Relaxed structures from a DFT study of the aqueous cleavage of the W-O bond of WO2(OH)-OWO2OH (a cluster model of WO3) by HCl; 3 further explicit waters, its parts already together

They can include metastable forms and fragments. Learned potentials proposed many of the starting structures.

The reactants' complex (1 Cl, 9 H, 10 O and 2 W atoms, singlet), relaxed in B3LYP-D4 in a continuum of water:
22
pbc="F F F"
O 2.513 3.646 1.588
W 1.971 2.044 1.216
O 2.788 1.515 -0.384
O 2.452 0.991 2.506
O 0.103 2.013 1.073
W -1.356 0.791 0.765
O -2.568 1.857 0.16
O -1.843 0.489 2.391
O -2.294 -0.897 -0.062
Cl 1.963 -1.264 -1.507
O -1.012 -2.561 -1.478
O 0.166 -0.879 1.012
O -0.426 0.773 -1.336
H 0.809 -1.059 0.28
H -1.752 -1.588 -0.622
H 2.659 0.585 -0.713
H -3.115 -0.706 -0.548
H -0.98 -3.438 -1.063
H 0.694 -0.797 1.825
H -0.075 -2.278 -1.557
H 0.361 0.197 -1.499
H -1.055 0.568 -2.048

The products' complex (1 Cl, 9 H, 10 O and 2 W atoms, singlet), relaxed in B3LYP-D4 in a continuum of water:
22
pbc="F F F"
O 2.006 -0.654 -1.677
W 0.375 -0.124 -2.377
O 0.235 1.605 -2.213
O 0.265 -0.529 -4.211
O -0.907 -0.873 -1.49
W 1.493 -1.556 1.976
O -0.094 -2.252 2.206
O 1.322 0.191 1.884
O 2.145 -2.134 0.444
Cl 2.876 -2.156 3.732
O -2.173 -0.8 0.991
O -1.021 1.346 1.717
O -1.101 2.971 -0.242
H -0.133 -1.364 -4.517
H 2.097 -1.267 -0.874
H -1.868 -0.862 0.06
H -1.588 -1.431 1.466
H -1.569 0.51 1.425
H -0.079 1 1.81
H -0.64 3.806 -0.062
H -1.036 2.024 0.936
H -0.606 2.548 -0.985

An intermediate (1 Cl, 9 H, 10 O and 2 W atoms, singlet), relaxed in B3LYP-D4 in a continuum of water:
22
pbc="F F F"
O 1.803 -2.872 2.073
W 0.739 -1.639 1.479
O 0.28 -0.55 2.92
O -0.681 -2.411 0.818
O 1.584 -0.67 0.144
W 1.635 1.004 -0.872
O 1.834 2.128 0.423
O 3.229 0.82 -1.514
O -0.591 1.035 -0.405
Cl 0.94 2.589 -2.532
O -1.541 -1.249 -1.509
O -1.322 1.418 2.211
O 0.83 -0.47 -2.437
H -1.074 2.288 2.565
H -1.143 0.3 -0.763
H -1.397 -1.832 -0.73
H -0.386 0.187 2.753
H -2.346 -1.55 -1.956
H -2.273 1.327 2.389
H -0.854 1.176 0.538
H -0.063 -0.865 -2.237
H 0.797 -0.165 -3.358

An intermediate (1 Cl, 9 H, 10 O and 2 W atoms, singlet), relaxed in B3LYP-D4 in a continuum of water:
22
pbc="F F F"
O 1.797 1.329 -0.369
W 0.294 1.253 -1.24
O 0.621 1.537 -2.912
O -0.513 2.933 -0.859
O 0.243 -0.763 -1.443
W 0.598 -2.611 -0.158
O -0.517 -3.475 -1.155
O 1.157 -3.789 0.975
O -0.675 -1.644 0.967
Cl 2.483 -2.797 -1.647
O -2.107 2.723 1.385
O 2.026 -1.119 0.891
O -1.399 0.615 -0.081
H -1.014 3.098 -0.028
H -0.406 -1.503 1.89
H 2.943 -1.416 1.009
H 0.218 -1.022 -2.379
H -3.023 3.045 1.394
H -1.786 2.812 2.297
H -1.768 1.274 0.567
H -1.245 -0.269 0.377
H 2.074 -0.208 0.52
